Relaxed structures: R3c BiFeO3(11-20) on P42/mnm SnO2(100)

1 cell of BiFeO3(11-20) on 3 of SnO2(100), with [1-10-1] along [01-1]; the film is strained by +4.6% and −0.8% in the plane and −1.3% along its normal. The learned potential PET-MAD placed the film on the substrate, for up to three pairs of terminations. DFT then relaxed up to 6 Å on each side of the interface, with the rest of the substrate held and the rest of the film rigid, and the same atoms of each slab alone.

The interface (14 Bi, 14 Fe, 90 O and 24 Sn atoms), relaxed in r2SCAN+rVV10:
142
Lattice="3.2048 4.7519 0 -6.4097 4.7519 0 0 0 51.2" pbc="T T F"
O -0.001 1.725 6.508
O -3.206 6.477 6.508
O -0.001 6.477 6.508
Sn -1.603 2.321 7.542
Sn -4.808 7.073 7.542
Sn -1.603 7.073 7.542
O -3.205 3.425 8.401
O 0 3.425 8.401
O -3.205 8.177 8.401
O -4.809 5.725 9.059
O -1.604 5.725 9.059
O 1.601 5.725 9.059
Sn -0.001 0.005 9.944
Sn -3.206 4.757 9.944
Sn -0.001 4.757 9.944
O -4.809 3.822 10.851
O -1.604 3.822 10.851
O 1.601 3.822 10.851
O 0 1.451 11.403
O -3.205 6.203 11.403
O 0 6.203 11.403
Sn -1.602 2.376 12.316
Sn 1.602 2.376 12.316
Sn -1.602 7.128 12.316
O -3.205 3.299 13.239
O 0 3.3 13.239
O -3.205 8.052 13.239
O -4.807 5.676 13.768
O -1.602 5.676 13.768
O 1.602 5.676 13.768
Sn 0 0 14.692
Sn -3.205 4.752 14.692
Sn 0 4.752 14.692
O -4.807 3.828 15.615
O -1.602 3.828 15.615
O 1.602 3.828 15.615
O 0 1.452 16.144
O -3.205 6.204 16.144
O 0 6.204 16.144
Sn -1.602 2.376 17.068
Sn 1.602 2.376 17.068
Sn -1.602 7.128 17.068
O -3.205 3.299 17.991
O 0 3.3 17.991
O -3.205 8.052 17.991
O -4.807 5.676 18.52
O -1.602 5.676 18.52
O 1.602 5.676 18.52
Sn 0 0 19.444
Sn -3.205 4.752 19.444
Sn 0 4.752 19.444
O -4.803 3.824 20.356
O -1.606 3.832 20.358
O 1.606 3.838 20.369
O 0.022 1.458 20.884
O -3.216 6.201 20.897
O 0 6.205 20.891
Sn -1.593 2.37 21.788
Sn -4.794 7.141 21.832
Sn -1.61 7.129 21.807
O -3.205 3.277 22.743
O -0.006 3.315 22.689
O -3.179 8.078 22.733
O -1.616 5.668 23.228
O -4.813 5.701 23.315
O 1.644 5.71 23.254
Sn 0.026 4.767 24.108
Sn 0.001 0.019 24.238
Sn -3.209 4.718 24.166
O 1.611 3.733 24.962
O -4.827 3.849 25.227
O -1.561 3.887 25.156
O 0.082 6.004 25.716
O -3.184 6.013 25.765
O -0.069 1.288 25.914
Bi 1.632 2.426 26.749
Fe -1.688 1.647 26.964
Bi -1.548 5.178 26.979
Fe -4.626 3.704 27.119
O -2.897 3.146 27.509
O -4.548 5.289 28.14
O 1.102 4.98 28.157
O -2.445 7.328 28.188
O -0.55 2.545 28.457
Fe 0.326 4.091 29.616
O -1.593 4.951 29.574
Bi 0.366 0.825 29.738
Bi -2.642 3.056 29.847
Fe -2.975 6.355 29.764
O 1.662 2.582 30.052
O -3.92 4.806 30.81
O 0.721 5.386 31.004
O -0.815 2.939 31.175
O -2.324 7.228 31.338
O 0.032 0.213 32.115
Fe -1.319 1.597 32.458
Fe -4.524 3.974 32.473
Bi -0.993 5.325 32.462
Bi -4.198 7.697 32.472
O -3.175 2.589 32.818
O 0.884 4.849 33.591
O -4.075 5.403 33.715
O -2.472 7.776 33.955
O -0.721 2.476 34.08
O -1.571 4.965 34.857
Bi -2.596 2.945 35.214
Fe 0.283 3.974 35.215
Bi -5.801 5.325 35.203
Fe -2.921 6.348 35.2
O 1.632 2.589 35.56
O -3.924 4.849 36.333
O 0.732 5.403 36.457
O -0.87 3.024 36.697
O -2.324 7.228 36.821
O 0.032 0.213 37.599
Fe -1.319 1.597 37.942
Bi -0.993 5.325 37.945
Fe -4.524 3.974 37.957
Bi -4.198 7.697 37.956
O -3.175 2.589 38.302
O 0.884 4.849 39.075
O -4.075 5.403 39.199
O -2.463 7.788 39.417
O -0.737 2.488 39.554
O -1.636 4.974 40.255
Bi -2.698 3.073 40.57
Bi -5.845 5.385 40.614
Fe 0.258 3.934 40.673
Fe -2.958 6.396 40.694
O 1.633 2.583 40.97
O -3.931 4.832 41.847
O 0.494 5.442 41.851
O -0.911 3.153 42.185
O -2.167 7.06 42.274
O -0.109 0.379 42.802
Fe -1.493 1.605 43.127
Fe -4.441 3.719 43.239
Bi -0.944 5.352 43.475
O -3.067 2.552 43.718
Bi -4.106 8.119 43.78
O 1.059 5.021 44.44
O -2.282 8.403 44.732

The strained slab of R3c BiFeO3(11-20) alone (14 Bi, 14 Fe and 42 O atoms), relaxed in r2SCAN+rVV10:
70
Lattice="3.2048 4.7519 0 -6.4097 4.7519 0 0 0 33.6" pbc="T T F"
O 0.844 5.954 7.221
O -2.168 7.33 7.549
O -6.243 4.972 8.226
Bi -0.933 5.706 8.244
Bi -4.119 7.702 8.524
Fe -1.246 1.356 8.691
Fe -4.665 4.024 8.816
O -3.295 2.713 9.196
O 1.109 4.717 9.731
O -4.07 5.597 9.738
O -2.659 7.898 10.141
O -0.686 2.478 10.162
O -1.551 4.988 11.011
Fe 0.279 4.033 11.282
Fe -2.922 6.329 11.319
Bi -2.575 3 11.364
Bi -5.883 5.465 11.431
O 1.618 2.599 11.752
O -3.925 4.85 12.405
O 0.743 5.445 12.552
O -0.809 3.036 12.842
O -2.313 7.23 12.924
O 0.042 0.215 13.701
Fe -1.308 1.599 14.044
Bi -0.983 5.327 14.047
Fe -4.513 3.977 14.059
Bi -4.187 7.699 14.058
O -3.165 2.592 14.404
O 0.894 4.852 15.177
O -4.065 5.405 15.301
O -2.461 7.778 15.541
O -0.71 2.478 15.665
O -1.56 4.967 16.442
Bi -2.585 2.947 16.799
Fe 0.294 3.977 16.801
Bi -5.79 5.327 16.789
Fe -2.91 6.351 16.786
O 1.643 2.592 17.146
O -3.913 4.852 17.919
O 0.743 5.406 18.043
O -0.859 3.026 18.283
O -2.313 7.23 18.407
O 0.042 0.215 19.184
Fe -1.308 1.599 19.528
Fe -4.513 3.977 19.543
Bi -0.983 5.327 19.531
Bi -4.187 7.699 19.541
O -3.165 2.592 19.887
O 0.894 4.852 20.661
O -4.065 5.405 20.785
O -2.452 7.791 21.002
O -0.726 2.49 21.14
O -1.625 4.976 21.841
Bi -2.688 3.075 22.155
Bi -5.834 5.388 22.199
Fe 0.269 3.936 22.259
Fe -2.948 6.399 22.28
O 1.643 2.586 22.555
O -3.92 4.835 23.433
O 0.505 5.444 23.437
O -0.9 3.156 23.771
O -2.156 7.063 23.86
O -0.098 0.381 24.388
Fe -1.482 1.607 24.712
Fe -4.43 3.721 24.825
Bi -0.933 5.355 25.06
O -3.056 2.555 25.304
Bi -4.095 8.121 25.366
O 1.07 5.023 26.026
O -2.271 8.405 26.318

The interface (14 Bi, 14 Fe, 90 O and 24 Sn atoms), relaxed in r2SCAN+rVV10:
142
Lattice="3.2048 4.7519 0 -6.4097 4.7519 0 0 0 51.2" pbc="T T F"
O -0.001 1.725 6.53
O -3.206 6.477 6.53
O -0.001 6.477 6.53
Sn -1.603 2.321 7.565
Sn -4.808 7.073 7.565
Sn -1.603 7.073 7.565
O -3.205 3.425 8.424
O 0 3.425 8.424
O -3.205 8.177 8.424
O -4.809 5.725 9.082
O -1.604 5.725 9.082
O 1.601 5.725 9.082
Sn -0.001 0.005 9.966
Sn -3.206 4.757 9.966
Sn -0.001 4.757 9.966
O -4.809 3.822 10.874
O -1.604 3.822 10.874
O 1.601 3.822 10.874
O 0 1.451 11.426
O -3.205 6.203 11.426
O 0 6.203 11.426
Sn -1.602 2.376 12.338
Sn 1.602 2.376 12.338
Sn -1.602 7.128 12.338
O -3.205 3.299 13.262
O 0 3.3 13.262
O -3.205 8.052 13.262
O -4.807 5.676 13.791
O -1.602 5.676 13.791
O 1.602 5.676 13.791
Sn 0 0 14.714
Sn -3.205 4.752 14.714
Sn 0 4.752 14.714
O -4.807 3.828 15.638
O -1.602 3.828 15.638
O 1.602 3.828 15.638
O 0 1.452 16.167
O -3.205 6.204 16.167
O 0 6.204 16.167
Sn -1.602 2.376 17.09
Sn 1.602 2.376 17.09
Sn -1.602 7.128 17.09
O -3.205 3.299 18.014
O 0 3.3 18.014
O -3.205 8.052 18.014
O -4.807 5.676 18.543
O -1.602 5.676 18.543
O 1.602 5.676 18.543
Sn 0 0 19.466
Sn -3.205 4.752 19.466
Sn 0 4.752 19.466
O -4.81 3.829 20.381
O -1.601 3.833 20.389
O 1.609 3.82 20.38
O -0.004 1.443 20.927
O -3.206 6.199 20.924
O 0.019 6.205 20.913
Sn 1.597 2.376 21.841
Sn -1.595 7.123 21.811
Sn -1.587 2.385 21.852
O -3.212 3.313 22.713
O 0.023 3.336 22.739
O -3.199 8.033 22.775
O -4.815 5.673 23.285
O -1.57 5.726 23.299
O 1.601 5.708 23.339
Sn -3.176 4.745 24.149
Sn -0.002 4.778 24.247
Sn -3.208 9.468 24.206
O -1.58 3.714 24.973
O 1.559 3.822 25.197
O -4.754 3.884 25.224
O -0.025 1.224 25.817
O -3.093 5.944 25.782
O -0.059 6.015 25.983
Bi -1.561 2.436 26.791
Fe -1.7 6.619 26.894
Fe 1.702 3.815 27.092
Bi -4.749 5.199 27.074
O -2.98 8.04 27.389
O 0.745 2.623 28.128
O -3.837 3.066 28.241
O 1.849 5.318 28.224
O -2.177 5.562 28.483
Fe -2.852 4.189 29.618
O -1.584 2.752 29.718
Bi -2.538 7.756 29.716
Fe 0.205 1.86 29.779
O -4.878 5.103 29.909
Bi 0.47 5.594 29.896
O -0.758 7.36 30.927
O 0.686 3.181 31.046
O -0.928 0.718 31.176
O -2.399 4.969 31.363
O -3.248 7.458 32.141
Bi -1.069 3.066 32.487
Fe 1.811 4.09 32.484
Bi -4.273 5.438 32.498
Fe -1.394 6.468 32.499
O -0.046 5.083 32.844
O 0.808 2.591 33.617
O -4.151 3.144 33.741
O -2.547 5.517 33.981
O 2.409 4.969 34.105
O -1.646 2.706 34.882
Fe 0.208 1.716 35.241
Fe -2.996 4.09 35.226
Bi 0.534 5.438 35.239
Bi -2.671 7.818 35.229
O -4.853 5.083 35.586
O -0.794 7.343 36.359
O 0.657 3.145 36.483
O -0.945 0.765 36.723
O -2.399 4.969 36.847
O -3.248 7.458 37.624
Bi -1.069 3.066 37.971
Fe 1.811 4.09 37.968
Bi -4.273 5.438 37.981
Fe -1.394 6.468 37.982
O -0.046 5.083 38.327
O 0.808 2.591 39.101
O -4.151 3.144 39.225
O -2.546 5.531 39.429
O 2.441 4.905 39.578
O -1.607 2.737 40.288
Fe -2.956 4.068 40.648
Bi 0.523 5.51 40.642
Bi -2.648 7.963 40.617
Fe 0.208 1.854 40.794
O -4.885 5.147 41.002
O -0.7 7.407 41.83
O 0.747 3.312 41.942
O -0.996 1.027 42.199
O -2.241 4.881 42.191
Fe 1.943 4.232 43.184
O -3.014 7.881 43.278
Bi -3.755 5.586 43.583
Fe -1.222 7.318 43.627
Bi -1.049 3.66 43.83
O -1.648 5.737 44.451
O -3.459 3.72 44.591
O 0.816 4.329 44.59

The strained slab of R3c BiFeO3(11-20) alone (14 Bi, 14 Fe and 42 O atoms), relaxed in r2SCAN+rVV10:
70
Lattice="3.2048 4.7519 0 -6.4097 4.7519 0 0 0 32" pbc="T T F"
O 1.154 3.213 6.535
O -0.446 1.139 6.7
O -2.642 7.031 6.832
Bi -4.483 6.044 7.205
Bi -0.777 3.027 7.639
Fe 1.83 4.615 7.613
O 0.116 5.38 7.943
Fe -1.384 6.505 8.026
O 0.914 2.362 8.898
O -4.252 3.285 9.038
O -2.474 5.55 9.239
O 2.449 4.826 9.401
O -1.657 2.632 10.004
Fe -3.018 4.114 10.352
Fe 0.181 1.602 10.524
Bi 0.48 5.468 10.546
Bi -2.724 7.803 10.521
O -4.89 5 10.954
O -0.769 7.17 11.603
O 0.573 3.081 11.727
O 2.155 5.49 11.989
O -2.46 4.857 12.099
O -3.309 7.346 12.876
Bi -1.129 2.954 13.223
Fe 1.75 3.978 13.219
Bi -4.334 5.326 13.233
Fe -1.455 6.355 13.234
O -0.106 4.97 13.579
O 0.748 2.479 14.352
O -1.007 7.784 14.476
O -2.608 5.405 14.716
O 2.348 4.857 14.841
O -1.707 2.594 15.618
Fe 0.148 1.603 15.976
Fe -3.057 3.978 15.961
Bi 0.473 5.326 15.975
Bi -2.732 7.706 15.964
O -4.914 4.97 16.321
O -0.855 7.23 17.094
O 0.596 3.032 17.218
O 2.199 5.405 17.458
O -2.46 4.857 17.582
O -3.309 7.346 18.36
Bi -1.129 2.954 18.706
Fe 1.75 3.978 18.703
Bi -4.334 5.326 18.717
Fe -1.455 6.355 18.718
O -0.106 4.97 19.063
O 0.748 2.479 19.836
O -1.007 7.784 19.96
O -2.607 5.419 20.165
O 2.381 4.792 20.313
O -1.668 2.625 21.023
Fe -3.017 3.956 21.384
Bi 0.462 5.398 21.377
Bi -2.709 7.85 21.352
Fe 0.147 1.742 21.53
O -4.946 5.035 21.737
O -0.761 7.295 22.566
O 0.686 3.2 22.678
O -1.057 0.914 22.934
O -2.302 4.768 22.926
Fe 1.883 4.12 23.919
O -3.075 7.769 24.013
Bi -3.816 5.474 24.318
Fe -1.283 7.206 24.363
Bi -1.11 3.548 24.565
O -1.709 5.625 25.187
O -3.52 3.607 25.326
O 0.755 4.216 25.326

The interface (14 Bi, 14 Fe, 90 O and 24 Sn atoms), relaxed in r2SCAN+rVV10:
142
Lattice="3.2048 4.7519 0 -6.4097 4.7519 0 0 0 51.2" pbc="T T F"
O -0.001 1.725 6.611
O -3.206 6.477 6.611
O -0.001 6.477 6.611
Sn -1.603 2.321 7.646
Sn -4.808 7.073 7.646
Sn -1.603 7.073 7.646
O -3.205 3.425 8.505
O 0 3.425 8.505
O -3.205 8.177 8.505
O -4.809 5.725 9.163
O -1.604 5.725 9.163
O 1.601 5.725 9.163
Sn -0.001 0.005 10.047
Sn -3.206 4.757 10.047
Sn -0.001 4.757 10.047
O -4.809 3.822 10.955
O -1.604 3.822 10.955
O 1.601 3.822 10.955
O 0 1.451 11.507
O -3.205 6.203 11.507
O 0 6.203 11.507
Sn -1.602 2.376 12.419
Sn 1.602 2.376 12.419
Sn -1.602 7.128 12.419
O -3.205 3.299 13.343
O 0 3.3 13.343
O -3.205 8.052 13.343
O -4.807 5.676 13.872
O -1.602 5.676 13.872
O 1.602 5.676 13.872
Sn 0 0 14.795
Sn -3.205 4.752 14.795
Sn 0 4.752 14.795
O -4.807 3.828 15.719
O -1.602 3.828 15.719
O 1.602 3.828 15.719
O 0 1.452 16.248
O -3.205 6.204 16.248
O 0 6.204 16.248
Sn -1.602 2.376 17.171
Sn 1.602 2.376 17.171
Sn -1.602 7.128 17.171
O -3.205 3.299 18.095
O 0 3.3 18.095
O -3.205 8.052 18.095
O -4.807 5.676 18.624
O -1.602 5.676 18.624
O 1.602 5.676 18.624
Sn 0 0 19.547
Sn -3.205 4.752 19.547
Sn 0 4.752 19.547
O -4.805 3.829 20.466
O -1.599 3.836 20.473
O 1.6 3.833 20.456
O -0.004 1.458 21.003
O -3.198 6.219 20.974
O 0.01 6.202 21
Sn -1.596 2.389 21.921
Sn 1.613 2.393 21.898
Sn -1.605 7.117 21.92
O -3.207 3.287 22.825
O -3.208 8.088 22.805
O 0.023 3.303 22.863
O -4.763 5.693 23.312
O -1.606 5.673 23.374
O 1.596 5.733 23.42
Sn 0.044 0.067 24.224
Sn -3.214 4.696 24.287
Sn -0.009 4.763 24.32
O -4.865 3.808 25.192
O -1.592 3.8 25.219
O 1.674 3.952 25.287
O 0.256 1.442 25.836
O -3.261 5.986 25.846
O -0.048 6.032 25.947
Fe -4.569 7.333 26.529
Bi -1.595 2.3 26.97
Fe -1.654 6.115 26.99
Bi -5.166 4.678 27.369
O -2.897 7.525 27.584
O -1.874 4.653 28.184
O 1.048 2.589 28.345
O 2.485 5.254 28.299
O -0.423 7.058 28.461
O -4.435 5.133 29.636
Fe -3.083 3.72 29.707
Bi -0.242 4.907 29.718
Fe 0.005 1.446 29.798
Bi -3.521 7.188 29.82
O -1.299 2.854 30.103
O -2.054 5.417 30.813
O 2.849 4.764 31.054
O 1.151 2.453 31.227
O -3.713 2.979 31.367
O 0.342 5.242 32.145
Bi -1.838 2.51 32.502
Fe 1.692 3.858 32.488
Bi -5.043 4.882 32.491
Fe -1.513 6.232 32.503
O -2.861 7.617 32.848
O -0.51 0.606 33.621
O -1.961 4.804 33.745
O -0.359 7.183 33.985
O 1.094 2.979 34.109
O -4.466 5.242 34.886
Fe 0.09 1.481 35.245
Fe -3.116 3.858 35.23
Bi -0.236 4.882 35.233
Bi -3.441 7.262 35.243
O -1.259 2.866 35.59
O -2.113 5.357 36.363
O 2.846 4.804 36.487
O 1.243 2.431 36.727
O -3.713 2.979 36.851
O 0.342 5.242 37.628
Bi -1.838 2.51 37.985
Fe 1.692 3.858 37.971
Bi -5.043 4.882 37.975
Fe -1.513 6.232 37.986
O -2.861 7.617 38.331
O -0.51 0.606 39.105
O -1.961 4.804 39.229
O -0.286 7.16 39.507
O 0.85 3.17 39.571
O -4.531 5.216 40.143
Fe 0.327 1.605 40.577
Bi -0.114 4.999 40.562
Fe -3.228 3.983 40.684
Bi -3.092 7.298 41.002
O -1.18 2.352 41.499
O -2.235 5.302 41.738
O -0.986 7.848 42.042
O -4.926 6.725 42.073
O 0.158 4.729 42.89
O -3.469 8.777 42.867
Fe 1.322 3.309 43.358
Fe -1.529 5.192 43.521
Bi -1.367 1.861 43.668
Bi -4.668 3.882 43.958
O -2.358 3.706 44.16
O -1.789 6.667 44.519
O 0.416 2.458 44.636

The strained slab of R3c BiFeO3(11-20) alone (14 Bi, 14 Fe and 42 O atoms), relaxed in r2SCAN+rVV10:
70
Lattice="3.2048 4.7519 0 -6.4097 4.7519 0 0 0 32" pbc="T T F"
O 2.058 4.095 6.58
O -2.419 4.372 6.646
O -5.133 5.859 6.961
Bi -0.999 1.341 7.064
Bi -4.34 3.891 7.3
Fe -4.388 7.402 7.679
Fe -1.549 5.417 7.831
O 0.178 6.131 8.099
O -2.741 6.801 8.319
O -0.562 0.743 9.059
O -1.405 4.396 9.324
O 1.282 3.003 9.399
O -4.24 4.042 9.482
Bi 0.661 5.134 10.078
Fe 0.238 1.774 10.551
Fe -2.695 3.972 10.611
Bi -2.857 7.548 10.562
O -1.438 2.475 10.978
O 3.082 4.793 11.614
O -2.39 5.537 11.665
O 1.335 2.432 11.98
O -3.677 2.991 12.116
O 0.378 5.254 12.893
Fe 1.728 3.87 13.237
Bi -5.007 4.894 13.24
Bi -1.802 2.522 13.25
Fe -1.477 6.244 13.252
O -2.825 7.629 13.596
O -0.474 0.617 14.37
O -1.925 4.816 14.494
O -0.323 7.195 14.734
O 1.13 2.991 14.858
O -4.43 5.254 15.635
Fe 0.126 1.492 15.993
Fe -3.08 3.87 15.979
Bi -0.2 4.894 15.982
Bi -3.405 7.274 15.992
O -1.223 2.877 16.338
O -2.077 5.369 17.112
O 2.882 4.816 17.235
O 1.279 2.443 17.476
O -3.677 2.991 17.6
O 0.378 5.254 18.377
Bi -1.802 2.522 18.734
Fe 1.728 3.87 18.72
Bi -5.007 4.894 18.724
Fe -1.477 6.244 18.735
O -2.825 7.629 19.08
O -0.474 0.617 19.853
O -1.925 4.816 19.977
O 0.886 3.182 20.32
O -0.25 7.172 20.256
O -4.495 5.228 20.892
Fe 0.363 1.617 21.326
Bi -0.078 5.011 21.31
Fe -3.192 3.995 21.433
Bi -3.056 7.31 21.75
O -1.144 2.364 22.248
O -2.199 5.314 22.487
O -4.155 3.108 22.791
O -4.89 6.737 22.822
O 0.194 4.74 23.639
O -3.433 8.789 23.615
Fe 1.358 3.321 24.107
Fe -1.493 5.204 24.27
Bi -1.331 1.872 24.417
Bi -4.632 3.894 24.707
O -2.322 3.718 24.909
O -1.753 6.679 25.268
O 0.452 2.47 25.384
